Relaxed structures from a DFT study of the aqueous equilibrium [WO3(OH)]⁻ + C3H4O4 ⇌ [WO2(C3H2O4)(OH)(H2O)]⁻; ligand, in any protonation state: malonate

They can include metastable forms and fragments. Learned potentials proposed many of the starting structures.

A dissolved species (3 H, 5 O and 1 W atoms, charge -1, singlet), relaxed in B3LYP-D4 in a continuum of water:
9
pbc="F F F"
W 0.118 -0.256 -0.375
O -0.354 -0.046 -2.049
O -0.691 0.369 1.356
O 1.597 -1.188 -0.329
O -1.202 -1.67 -0.037
O 0.895 1.557 -0.164
H -0.333 1.225 1.636
H -1.466 -1.811 0.885
H 1.437 1.822 -0.924

A dissolved species (3 H, 5 O and 1 W atoms, charge -1, singlet), relaxed in B3LYP-D4 in a continuum of water:
9
pbc="F F F"
W -0.373 1.008 0.404
O -0.583 0.198 1.962
O 1.352 0.794 -0.458
O -0.314 2.729 0.765
O -1.799 0.782 -0.619
O -0.219 -1.572 -0.251
H 1.577 -0.096 -0.77
H -0.142 -1.77 -1.198
H 0.5 -2.073 0.166

A dissolved species (5 H, 6 O and 1 W atoms, charge -1, singlet), relaxed in B3LYP-D4 in a continuum of water:
12
pbc="F F F"
W 0.418 -0.9 0.125
O 1.774 -1.77 0.8
O -0.584 -2.135 -0.634
O 1 0.95 0.715
O -0.809 -0.793 1.677
O 1.132 -0.339 -1.638
O -1.459 0.569 -0.767
H 0.456 1.719 0.498
H -0.585 -0.076 2.29
H 1.679 0.46 -1.588
H -1.141 1.221 -1.411
H -1.882 1.093 -0.068

A dissolved species with 12 outer waters (25 H, 16 O and 1 W atoms, charge -1, singlet), relaxed in B3LYP-D4 in a continuum of water:
42
pbc="F F F"
W 0.403 -0.704 -1.085
O 0.079 -2.281 -1.823
O -1.189 0.028 -0.368
O 1.62 -0.916 0.188
O 1.019 0.406 -2.304
H -1.746 -0.515 0.28
O -1.201 2.712 0.191
H -2.094 3.088 0.188
H -1.307 1.751 -0.011
O 2.642 3.262 0.51
H 2.083 3.276 -0.304
H 1.986 3.146 1.231
O 4.52 0.841 -2.485
H 5.479 0.969 -2.509
H 4.293 0.827 -1.521
O -2.531 -1.45 1.322
H -2.076 -1.362 2.208
H -3.463 -1.226 1.466
O 0.536 2.734 2.296
H -0.185 2.794 1.62
H 0.26 3.302 3.031
O -2.018 -2.37 -3.761
H -1.257 -2.308 -3.148
H -2.682 -2.887 -3.254
O 0.893 3.147 -1.646
H 0.091 3.119 -1.08
H 0.995 2.217 -1.942
O -3.778 -3.839 -2.102
H -3.104 -3.856 -1.375
H -3.864 -4.762 -2.386
O -1.129 -1.229 3.585
H -1.541 -0.683 4.272
H -0.31 -0.731 3.311
O 1.1 0.058 2.762
H 1.297 -0.29 1.865
H 0.894 1.011 2.623
O 3.825 0.795 0.176
H 3.067 0.171 0.203
H 3.418 1.684 0.33
O -1.815 -3.688 -0.2
H -1.108 -3.285 -0.748
H -2.101 -2.955 0.389

A dissolved species with 12 outer waters (25 H, 16 O and 1 W atoms, charge -1, singlet), relaxed in B3LYP-D4 in a continuum of water:
42
pbc="F F F"
W -0.331 0.315 0.307
O -0.345 -0.96 -0.913
O -1.858 0.199 1.379
O 1.118 0.138 1.314
O -0.267 1.894 -0.511
H -2.604 -0.476 1.162
O 1.995 3.522 -0.016
H 1.18 2.977 -0.076
H 2.647 3.001 -0.542
O 3.519 -0.346 0.003
H 3.399 -1.178 -0.479
H 2.669 -0.21 0.483
O -0.91 -2.539 3.904
H -0.05 -2.521 3.408
H -0.739 -3.068 4.697
O -0.183 -3.573 0.197
H -1.005 -3.67 0.727
H -0.274 -2.705 -0.25
O -2.868 -1.715 -1.869
H -1.943 -1.471 -1.644
H -2.815 -2.624 -2.199
O 3.533 1.885 -1.659
H 2.733 1.785 -2.223
H 3.56 1.063 -1.115
O -2.391 -3.664 1.935
H -1.913 -3.322 2.737
H -2.832 -4.482 2.21
O 1.302 -2.495 2.309
H 0.871 -2.953 1.549
H 1.323 -1.556 2.024
O 1.132 5.567 -1.613
H 1.527 4.852 -1.049
H 1.622 5.527 -2.448
O -3.654 -1.536 0.779
H -3.477 -1.656 -0.185
H -3.296 -2.354 1.203
O 1.069 1.732 -2.992
H 0.885 2.555 -3.47
H 0.543 1.803 -2.165
O -1.323 4.179 -1.786
H -1.044 3.355 -1.338
H -0.507 4.726 -1.784

A dissolved species with 12 outer waters (27 H, 17 O and 1 W atoms, charge -1, singlet), relaxed in B3LYP-D4 in a continuum of water:
45
pbc="F F F"
W -0.217 0.83 0.904
O 0.015 0.207 2.536
O 1.348 0.889 -0.33
O -0.164 2.591 1.106
O -1.883 0.552 0.352
O 0.044 -1.354 0.275
H 1.632 0.021 -0.656
H -0.155 -1.55 -0.676
H 0.892 -1.82 0.522
O -0.738 -1.711 -2.285
H -0.766 -0.835 -2.763
H -0.337 -2.345 -2.898
O -3.051 -1.698 -0.669
H -2.366 -1.879 -1.346
H -2.717 -0.866 -0.254
O 3.637 2.309 0.315
H 3.896 2.778 -0.493
H 2.837 1.793 0.06
O 2.094 3.954 2.013
H 2.74 3.462 1.462
H 1.242 3.529 1.768
O -0.731 4.02 -1.236
H -0.044 3.613 -1.807
H -0.555 3.613 -0.358
O -2.683 2.078 -1.821
H -2.501 1.519 -1.032
H -2.094 2.854 -1.677
O 2.281 -2.564 1.09
H 1.977 -2.999 1.93
H 2.57 -3.289 0.516
O -1.047 -2.209 3.398
H -1.591 -2.586 2.666
H -0.727 -1.338 3.069
O -2.575 -3.413 1.417
H -2.057 -4.15 1.062
H -2.743 -2.822 0.637
O 1.12 2.399 -2.595
H 1.985 2.62 -2.97
H 1.302 1.88 -1.774
O 1.302 -3.565 3.422
H 0.413 -3.119 3.441
H 1.109 -4.515 3.408
O -0.931 0.701 -3.474
H -0.131 1.248 -3.309
H -1.63 1.165 -2.95

A dissolved species with 12 outer waters (27 H, 17 O and 1 W atoms, charge -1, singlet), relaxed in B3LYP-D4 in a continuum of water:
45
pbc="F F F"
W -0.995 0.945 0.088
O -0.834 0.433 1.802
O 0.585 1.19 -0.975
O -1.402 2.664 0.227
O -2.415 0.246 -0.689
O -0.24 -1.325 -0.14
H 1.046 0.455 -1.468
H -0.489 -1.745 -0.978
H 0.718 -1.517 -0.001
O 0.023 -2.258 -3.482
H 0.272 -3.191 -3.564
H -0.847 -2.266 -3.01
O 2.009 0.169 2.261
H 2.24 1.023 1.819
H 1.03 0.16 2.214
O -2.35 -2.144 -2.089
H -2.483 -2.737 -1.311
H -2.459 -1.244 -1.704
O -2.713 -3.59 0.266
H -2.542 -2.954 1.004
H -2.04 -4.279 0.373
O 1.954 -0.708 -2.294
H 1.28 -1.314 -2.693
H 2.273 -1.155 -1.482
O 2.378 2.506 0.812
H 1.855 2.107 0.084
H 1.728 3.1 1.258
O 0.324 3.992 1.984
H 0.112 3.439 2.77
H -0.313 3.657 1.314
O -0.501 2.132 3.911
H -0.649 1.48 3.181
H 0.226 1.756 4.43
O 2.442 -1.632 0.297
H 2.757 -2.474 0.657
H 2.395 -0.997 1.064
O -3.616 3.833 -0.901
H -3.582 4.767 -0.646
H -2.812 3.435 -0.491
O 3.958 0.057 -4.03
H 3.257 -0.252 -3.409
H 4.543 -0.707 -4.139
O -2.363 -1.804 2.36
H -1.978 -2.229 3.141
H -1.784 -1.022 2.184

A dissolved species (3 C, 4 H and 4 O atoms, singlet), relaxed in B3LYP-D4 in a continuum of water:
11
pbc="F F F"
O -0.989 -0.343 2.076
C -0.864 0.241 1.018
O -1.05 1.553 0.881
C -0.476 -0.427 -0.28
C 0.998 -0.262 -0.582
O 1.321 -0.788 -1.762
O 1.803 0.271 0.157
H -0.694 -1.504 -0.216
H -1.054 -0.01 -1.118
H -1.272 1.95 1.746
H 2.279 -0.681 -1.921

A dissolved species (3 C, 4 H and 4 O atoms, singlet), relaxed in B3LYP-D4 in a continuum of water:
11
pbc="F F F"
O -1.563 1.584 -0.659
C -0.492 1.121 -0.321
O 0.663 1.447 -0.902
C -0.303 0.139 0.817
C 0.45 -1.114 0.418
O -0.056 -1.68 -0.679
O 1.388 -1.576 1.035
H -1.293 -0.156 1.191
H 0.252 0.636 1.625
H 0.507 2.085 -1.624
H 0.447 -2.487 -0.902

A dissolved species (3 C, 4 H and 4 O atoms, singlet), relaxed in B3LYP-D4 in a continuum of water:
11
pbc="F F F"
O 0.375 -1.81 -0.889
C 0.609 -1.131 0.233
O 0.915 -1.661 1.283
C 0.444 0.359 0.05
C -1.012 0.778 0.127
O -1.26 2.07 -0.09
O -1.929 0.023 0.382
H 0.996 0.888 0.842
H 0.851 0.676 -0.923
H 0.464 -2.769 -0.724
H -0.454 2.578 -0.291

A dissolved species with 12 outer waters (3 C, 28 H and 16 O atoms, singlet), relaxed in B3LYP-D4 in a continuum of water:
47
pbc="F F F"
O -0.861 2.428 -2.417
C 0.218 1.852 -2.398
O 0.599 1.109 -3.42
C 1.189 2.016 -1.245
C 2.176 0.887 -1.044
O 2.595 0.745 0.175
O 2.551 0.188 -1.996
H 0.63 2.218 -0.324
H 1.783 2.923 -1.465
H 1.452 0.645 -3.179
H 3.187 -0.139 0.36
O 1.91 -3.096 1.216
H 1.197 -2.767 1.807
H 1.495 -3.107 0.319
O 0.755 -2.898 -1.276
H 0.233 -2.073 -1.091
H 0.092 -3.585 -1.444
O 0.283 0.41 1.809
H -0.223 1.25 1.959
H 1.163 0.669 1.48
O -0.23 -2.038 2.743
H -0.086 -2.108 3.699
H -0.013 -1.098 2.508
O -4.812 3.938 -0.461
H -5.074 3.931 -1.393
H -4.037 3.329 -0.414
O 4.497 -1.811 -1.897
H 3.855 -1.081 -2.045
H 5.347 -1.472 -2.217
O 3.869 -1.31 0.716
H 4.239 -1.622 -0.146
H 3.163 -1.975 0.955
O -0.527 -0.598 -0.694
H -1.507 -0.608 -0.65
H -0.257 -0.26 0.189
O -1.163 2.687 2.038
H -1.767 2.722 2.795
H -1.746 2.572 1.243
O -3.245 -0.43 -0.131
H -3.978 -0.798 -0.645
H -3.196 -0.964 0.705
O -2.631 2.261 -0.219
H -2.884 1.308 -0.197
H -1.998 2.348 -0.964
O -2.945 -1.859 2.167
H -3.312 -2.754 2.109
H -1.989 -1.986 2.381

A dissolved species with 12 outer waters (3 C, 28 H and 16 O atoms, singlet), relaxed in B3LYP-D4 in a continuum of water:
47
pbc="F F F"
O -1.037 -3.027 2.625
C -1.723 -2.662 1.684
O -2.531 -1.616 1.737
C -1.682 -3.325 0.325
C -0.675 -2.602 -0.547
O -0.397 -3.195 -1.673
O -0.176 -1.53 -0.198
H -1.393 -4.381 0.417
H -2.663 -3.272 -0.173
H -2.31 -1.014 2.526
H 0.327 -2.666 -2.214
O 3.515 -2.209 -1.22
H 3.203 -1.585 -0.522
H 4.366 -1.852 -1.517
O -0.313 2.709 0.784
H 0.164 2.144 1.442
H 0.374 3.31 0.409
O 0.924 0.746 -3.036
H 0.747 1.208 -3.869
H 0.135 0.908 -2.453
O 2.256 -0.426 0.539
H 2.425 0.352 -0.043
H 1.416 -0.806 0.21
O -1.03 0.942 -1.173
H -0.731 0.082 -0.811
H -0.754 1.605 -0.487
O 1.79 4.105 -0.34
H 2.192 3.287 -0.722
H 1.565 4.656 -1.105
O -3.564 0.407 -0.085
H -3.314 -0.393 0.416
H -2.751 0.622 -0.595
O 2.745 1.678 -1.23
H 2.168 1.381 -1.978
H 3.651 1.653 -1.573
O 1.416 -1.988 -2.982
H 1.229 -1.021 -3.052
H 2.221 -2.056 -2.408
O 0.867 1.012 2.593
H 1.335 0.4 1.984
H 0.056 0.553 2.892
O -1.778 0.206 3.407
H -2.038 0.234 4.34
H -2.196 1.001 2.971
O -2.825 2.216 1.938
H -2.006 2.576 1.533
H -3.199 1.638 1.232

A dissolved species (3 C, 5 H, 8 O and 1 W atoms, charge -1, singlet), relaxed in B3LYP-D4 in a continuum of water:
17
pbc="F F F"
W -0.734 -0.976 -1.155
O -1.005 -0.202 0.804
C -0.244 0.195 1.774
O -0.684 0.45 2.897
C 1.235 0.387 1.474
C 1.877 -0.619 0.539
O 1.177 -1.037 -0.482
O 3.031 -0.997 0.717
H 1.804 0.434 2.409
H 1.326 1.37 0.979
O -0.079 1.332 -1.383
O -0.273 -1.008 -2.835
O -2.495 -0.239 -1.412
O -1.106 -2.627 -0.77
H -0.363 1.705 -2.233
H -0.434 1.931 -0.706
H -3.034 -0.099 -0.617

A dissolved species (3 C, 3 H, 7 O and 1 W atoms, charge -1, singlet), relaxed in B3LYP-D4 in a continuum of water:
14
pbc="F F F"
W 0.685 -1.044 1.208
O -0.894 -0.813 -0.1
C -1.244 0.073 -0.999
O -2.229 -0.093 -1.711
C -0.407 1.333 -1.096
C 1.09 1.114 -1.012
O 1.509 0.206 -0.169
O 1.872 1.777 -1.684
H -0.658 1.889 -2.006
H -0.678 1.958 -0.225
O 0.936 0.044 2.534
O 2.023 -2.143 1.113
O -0.545 -2.293 1.996
H -1.461 -2.009 2.151

A dissolved species (3 C, 5 H, 8 O and 1 W atoms, charge -1, singlet), relaxed in B3LYP-D4 in a continuum of water:
17
pbc="F F F"
W -1.743 -0.878 -2.033
O 2.02 1.506 3.335
C 1.79 0.772 2.386
O 2.561 -0.271 2.131
C 0.618 1.033 1.455
C 0.336 0.033 0.346
O -0.693 0.259 -0.36
O 1.111 -0.944 0.165
H -0.289 1.148 2.069
H 0.782 2.019 0.987
O -2.855 -1.489 -0.843
O -2.062 0.979 -2.443
O -0.111 -1.856 -2.002
O -2.329 -1.487 -3.552
H 0.473 -1.678 -1.215
H -1.793 1.602 -1.747
H 2.185 -0.746 1.322

A dissolved species (3 C, 7 H, 9 O and 1 W atoms, charge -1, singlet), relaxed in B3LYP-D4 in a continuum of water:
20
pbc="F F F"
W -1.091 2.168 -0.541
O -0.378 -0.043 -0.465
C 0.569 -0.598 0.16
O 1.411 0.022 0.87
C 0.686 -2.107 0.006
C 1.661 -2.851 0.903
O 2.494 -2.13 1.633
O 1.689 -4.072 0.937
H -0.308 -2.564 0.115
H 0.992 -2.308 -1.036
O 0.576 2.49 0.319
O -2.693 1.237 -1.112
O -0.298 1.958 -2.303
O -1.626 3.789 -0.771
O -1.716 1.759 1.287
H 2.272 -1.153 1.48
H 1.044 1.682 0.66
H -2.769 0.282 -0.957
H 0.076 1.091 -2.525
H -2.591 1.346 1.341

A dissolved species (3 C, 7 H, 9 O and 1 W atoms, charge -1, singlet), relaxed in B3LYP-D4 in a continuum of water:
20
pbc="F F F"
W -1.03 -0.362 -2.033
O -0.189 0.304 -0.025
C 0.998 0.555 0.408
O 2.02 0.513 -0.295
C 1.123 0.882 1.889
C -0.082 1.458 2.613
O 0.032 2.031 3.684
O -1.274 1.286 2.061
H 1.985 1.54 2.057
H 1.357 -0.072 2.397
O -1.517 -1.261 -3.444
O 0.351 -2.225 -1.397
O -2.15 -1.324 -0.76
O 0.723 0.177 -2.62
O -1.905 1.141 -2.171
H -1.142 0.842 1.17
H 1.277 -1.989 -1.221
H 0.041 -2.68 -0.597
H -2 -1.147 0.181
H 1.381 0.331 -1.895

A dissolved species (3 C, 7 H, 9 O and 1 W atoms, charge -1, singlet), relaxed in B3LYP-D4 in a continuum of water:
20
pbc="F F F"
W -0.983 -0.212 -2.095
O -0.194 0.403 -0.037
C 0.861 1.042 0.34
O 1.726 1.482 -0.432
C 1.004 1.279 1.837
C 0.392 0.263 2.786
O 0.749 0.177 3.95
O -0.573 -0.511 2.314
H 0.495 2.238 2.051
H 2.06 1.42 2.099
O -1.433 -1.113 -3.515
O 0.074 -2.201 -1.28
O -2.33 -0.968 -0.901
O 0.865 0.097 -2.564
O -1.649 1.378 -2.343
H -0.675 -0.311 1.334
H 1.03 -2.098 -1.145
H -0.282 -2.5 -0.427
H -2.492 -0.53 -0.052
H 1.355 0.665 -1.919

A dissolved species (3 C, 5 H, 8 O and 1 W atoms, charge -1, singlet), relaxed in B3LYP-D4 in a continuum of water:
17
pbc="F F F"
W 0.076 -2.575 -0.049
O 0.652 -0.487 -0.131
C 0.091 0.646 0.021
O -1.106 0.801 0.361
C 0.979 1.847 -0.25
C 0.415 3.235 0.006
O -0.852 3.33 0.375
O 1.104 4.233 -0.131
H 1.289 1.807 -1.308
H 1.908 1.742 0.331
O -0.659 -4.322 0.222
O 1.536 -2.814 0.877
O 0.367 -2.6 -1.77
O -1.541 -1.813 0.691
H -1.23 2.397 0.441
H -1.409 -4.597 -0.33
H -1.621 -0.83 0.644

A dissolved species (3 C, 5 H, 8 O and 1 W atoms, charge -1, singlet), relaxed in B3LYP-D4 in a continuum of water:
17
pbc="F F F"
W 0.114 -0.71 2.475
O -0.346 -0.662 0.356
C -0.094 0.092 -0.639
O 0.63 1.115 -0.584
C -0.754 -0.313 -1.944
C -0.315 0.389 -3.218
O 0.464 1.452 -3.1
O -0.685 0.002 -4.315
H -1.838 -0.131 -1.834
H -0.65 -1.399 -2.088
O 1.308 0.725 1.965
O 0.464 -2.401 2.228
O -1.586 -0.415 2.739
O 0.794 -0.595 4.261
H 0.679 1.576 -2.123
H 1.211 1.069 1.044
H 0.602 0.205 4.778

A dissolved species (3 C, 5 H, 8 O and 1 W atoms, charge -1, singlet), relaxed in B3LYP-D4 in a continuum of water:
17
pbc="F F F"
W -1.626 1.791 -0.89
O 0.242 -1.27 -0.569
C 0.358 -0.425 0.35
O -0.276 0.679 0.393
C 1.293 -0.68 1.519
C 2.143 -1.939 1.502
O 1.975 -2.787 0.501
O 2.952 -2.167 2.387
H 0.688 -0.7 2.442
H 1.966 0.185 1.629
O -2.575 2.06 0.549
O -0.326 2.943 -1.056
O -1.627 0.123 -1.87
O -2.894 2.492 -2.141
H 1.277 -2.405 -0.119
H -0.977 -0.559 -1.576
H -2.595 2.659 -3.05

A dissolved species (3 C, 7 H, 9 O and 1 W atoms, charge -1, singlet), relaxed in B3LYP-D4 in a continuum of water:
20
pbc="F F F"
W 0.658 -1.465 1.896
O -0.883 3.211 -1.561
C -0.973 2.22 -2.431
O -1.253 2.435 -3.601
C -0.727 0.81 -1.924
C -0.303 0.623 -0.475
O -0.05 -0.563 -0.119
O -0.233 1.625 0.292
H 0.025 0.34 -2.576
H -1.654 0.234 -2.084
O 1.051 -2.25 3.378
O 1.067 -2.912 0.671
O -1.223 -1.953 1.901
O 2.397 -0.722 1.327
O 0.334 0.299 2.536
H -0.624 2.812 -0.665
H 0.147 0.983 1.84
H 1.085 -2.739 -0.283
H -1.758 -1.693 1.135
H 2.918 -1.292 0.743

A dissolved species (3 C, 5 H, 8 O and 1 W atoms, charge -1, singlet), relaxed in B3LYP-D4 in a continuum of water:
17
pbc="F F F"
W -1.848 -1.041 -0.759
O -0.153 0.096 0.059
C 0.962 0.572 -0.387
O 1.344 0.468 -1.561
C 1.809 1.339 0.615
C 1.667 1.017 2.094
O 0.547 0.436 2.496
O 2.536 1.317 2.896
H 1.525 2.403 0.508
H 2.868 1.272 0.337
O -2.826 0.27 -0.155
O -3.211 -1.97 -1.72
O -1.458 -2.205 0.482
O -0.783 -0.89 -2.356
H -0.003 0.22 1.689
H -3.056 -2.898 -1.965
H 0.081 -0.406 -2.273

A dissolved species (3 C, 5 H, 8 O and 1 W atoms, charge -1, singlet), relaxed in B3LYP-D4 in a continuum of water:
17
pbc="F F F"
W 0.256 -1.386 -0.465
O 1.074 0.426 -0.969
C 1.356 1.532 -0.332
O 1.875 2.484 -0.908
C 1.051 1.585 1.151
C -0.292 0.999 1.558
O -0.641 -0.117 1.001
O -0.986 1.562 2.407
H 1.822 0.969 1.65
H 1.146 2.613 1.516
O 0.603 -1.981 -2.067
O -1.073 -2.652 0.119
O -1.58 -0.36 -1.537
O 1.562 -1.951 0.522
H -1.889 -2.736 -0.401
H -1.955 -0.854 -2.284
H -2.329 -0.134 -0.961

A dissolved species with 12 outer waters (3 C, 29 H, 20 O and 1 W atoms, charge -1, singlet), relaxed in B3LYP-D4 in a continuum of water:
53
pbc="F F F"
W -1.514 -1.511 -0.199
O -1.496 -0.483 1.663
C -0.626 -0.143 2.542
O -0.962 0.348 3.635
C 0.843 -0.307 2.209
C 1.218 -1.501 1.358
O 0.391 -1.923 0.462
O 2.327 -2.034 1.5
H 1.444 -0.303 3.125
H 1.131 0.587 1.624
O -0.441 0.488 -0.72
O -1.077 -1.957 -1.838
O -3.085 -0.491 -0.526
O -2.204 -2.951 0.476
H -0.685 0.826 -1.639
H -0.651 1.213 -0.111
H -3.758 -0.397 0.221
O 1.588 -1.749 -2.86
H 2.18 -2.193 -2.207
H 0.679 -1.87 -2.516
O 4.511 -0.367 1.927
H 4.225 0.426 2.404
H 3.721 -0.954 1.917
O -3.536 1.892 -1.926
H -3.374 1.065 -1.416
H -3.623 2.585 -1.255
O 1.247 2.802 -3.475
H 1.676 2.105 -2.92
H 1.419 3.635 -3.01
O 0.809 0.858 5.707
H 1.4 1.566 5.412
H 0.216 0.694 4.939
O 4.639 -0.166 -0.867
H 3.797 0.253 -1.158
H 4.619 -0.132 0.116
O 3.448 -2.702 -1.024
H 3.977 -1.87 -1.036
H 3.007 -2.662 -0.149
O -1.098 1.443 -3.079
H -1.933 1.882 -2.799
H -0.408 2.122 -3.267
O -3.721 0.605 3.767
H -2.735 0.541 3.732
H -3.906 1.536 3.964
O 2.19 0.738 -1.885
H 1.997 -0.117 -2.35
H 1.476 0.771 -1.221
O -4.835 -0.251 1.419
H -4.428 0.095 2.256
H -5.534 0.383 1.195
O -1.629 -0.935 -4.415
H -1.476 -1.464 -3.608
H -1.442 -0.025 -4.096

A dissolved species with 12 outer waters (3 C, 29 H, 20 O and 1 W atoms, charge -1, singlet), relaxed in B3LYP-D4 in a continuum of water:
53
pbc="F F F"
W -0.441 -0.287 -0.616
O -0.781 0.541 1.296
C -0.078 1.025 2.259
O -0.604 1.548 3.253
C 1.433 0.997 2.136
C 2.039 -0.115 1.308
O 1.412 -0.512 0.246
O 3.133 -0.596 1.622
H 1.89 1.014 3.132
H 1.71 1.942 1.633
O 0.333 1.839 -0.806
O 0.246 -0.559 -2.208
O -2.107 0.462 -1.096
O -0.976 -1.874 -0.096
H 0.402 2.168 -1.741
H -0.246 2.509 -0.346
H -2.868 0.492 -0.417
O 2.844 -1.508 -2.69
H 2.736 -2.231 -3.326
H 1.93 -1.193 -2.516
O 0.284 2.828 -3.323
H 0.422 2.075 -3.953
H 0.908 3.522 -3.582
O 0.842 -1.974 3.851
H 0.7 -2.546 3.056
H 1.738 -1.623 3.743
O 0.317 -3.582 1.7
H 1.116 -3.934 1.239
H -0.132 -3.017 1.039
O -2.387 2.935 -2.397
H -1.511 3.025 -2.828
H -2.353 2.029 -2.018
O 2.517 -4.583 0.37
H 3.072 -5.148 0.929
H 3.098 -3.815 0.121
O -3.995 0.515 0.687
H -3.702 1.243 1.283
H -3.766 -0.318 1.165
O 3.999 -2.416 -0.318
H 3.722 -1.761 0.362
H 3.595 -2.091 -1.157
O 0.474 0.515 -4.727
H 0.424 0.031 -3.871
H 1.347 0.295 -5.087
O -3.051 -1.83 1.816
H -2.311 -1.929 1.178
H -3.597 -2.62 1.689
O -1.379 3.687 0.135
H -1.883 3.581 -0.702
H -1.972 3.346 0.842
O -2.932 2.576 2.199
H -3.428 3.135 2.816
H -2.183 2.191 2.718

A dissolved species with 12 outer waters (3 C, 31 H, 21 O and 1 W atoms, charge -1, singlet), relaxed in B3LYP-D4 in a continuum of water:
56
pbc="F F F"
W -0.73 0.716 -1.395
O 0.006 1.897 0.44
C 1.147 2.212 0.92
O 2.23 2.013 0.328
C 1.153 2.883 2.283
C 0.039 2.517 3.249
O 0.152 2.67 4.452
O -1.09 2.051 2.728
H 1.051 3.969 2.097
H 2.12 2.737 2.779
O -1.147 -0.46 -2.616
O -0.018 -0.922 0.018
O -2.265 0.583 -0.226
O 1.191 0.692 -1.775
O -1.164 2.244 -2.122
H -0.96 1.936 1.736
H 0.897 -0.887 0.391
H -0.643 -1.166 0.746
H -2.32 -0.136 0.458
H 1.748 1.181 -1.118
O -2.096 -1.377 1.586
H -2.578 -2.202 1.331
H -2.356 -1.08 2.489
O -2.007 4.504 -0.629
H -2.588 3.988 -0.027
H -1.632 3.81 -1.207
O 0.68 -4.697 -4.583
H 0.817 -4.427 -3.645
H 1.562 -4.942 -4.899
O 2.561 -1.713 -1.803
H 2.792 -1.636 -0.856
H 2.028 -0.895 -1.942
O 2.569 -0.833 0.899
H 2.752 0.123 0.847
H 2.792 -1.095 1.805
O 0.921 -3.869 -1.95
H 1.251 -4.511 -1.303
H 1.521 -3.078 -1.875
O -3.568 2.725 0.902
H -3.258 2.746 1.82
H -3.108 1.945 0.506
O 1.813 1.433 -4.37
H 1.609 1.164 -3.445
H 2.636 0.969 -4.583
O -2.634 -0.062 3.923
H -2.114 0.715 3.636
H -2.192 -0.374 4.727
O -1.756 -3.132 -1.919
H -1.653 -2.185 -2.152
H -0.825 -3.45 -1.86
O -3.192 -3.534 0.37
H -2.656 -3.418 -0.459
H -2.95 -4.41 0.707
O 4.738 2.331 1.498
H 3.838 2.238 1.115
H 4.884 1.501 1.976

A dissolved species with 12 outer waters (3 C, 31 H, 21 O and 1 W atoms, charge -1, singlet), relaxed in B3LYP-D4 in a continuum of water:
56
pbc="F F F"
W 0.066 0.967 -0.846
O 0.401 1.123 1.311
C 1.354 1.515 2.067
O 2.403 2.052 1.668
C 1.159 1.256 3.56
C -0.296 1.293 3.976
O -0.776 2.264 4.552
O -1.059 0.253 3.698
H 1.721 1.996 4.14
H 1.579 0.257 3.758
O 0.068 0.554 -2.559
O 1.87 -0.508 -0.591
O -0.796 -0.636 -0.185
O 1.538 2.193 -0.876
O -1.292 2.081 -0.739
H -0.603 -0.49 3.18
H 2.67 -0.241 -1.125
H 1.61 -1.405 -0.945
H -0.559 -1.027 0.69
H 2.044 2.265 -0.026
O 1.272 -2.521 -5.157
H 1.782 -3.276 -4.827
H 0.474 -2.488 -4.587
O -3.683 0.674 2.206
H -2.79 0.377 2.449
H -3.699 0.712 1.217
O -0.09 -1.683 2.265
H 0.905 -1.72 2.201
H -0.386 -2.57 2.522
O 2.192 -0.01 -4.278
H 1.966 -0.908 -4.612
H 1.425 0.231 -3.713
O -2.905 -1.649 -1.512
H -3.288 -2.411 -1.052
H -2.132 -1.366 -0.957
O 2.554 -1.513 1.884
H 3.009 -2.351 1.715
H 2.427 -1.106 0.993
O 1.118 -2.899 -1.553
H 0.434 -2.651 -2.221
H 1.82 -3.333 -2.061
O -1.538 4.185 1.123
H -1.455 3.437 0.497
H -2.113 3.845 1.846
O -3.129 3.196 3.224
H -2.402 2.926 3.82
H -3.434 2.339 2.84
O 3.93 0.103 -2.199
H 4.581 -0.614 -2.233
H 3.397 0.014 -3.033
O -0.773 -1.95 -3.346
H -0.507 -1.022 -3.151
H -1.627 -2.048 -2.873
O -3.815 0.902 -0.541
H -3.66 0.015 -0.926
H -2.962 1.371 -0.677
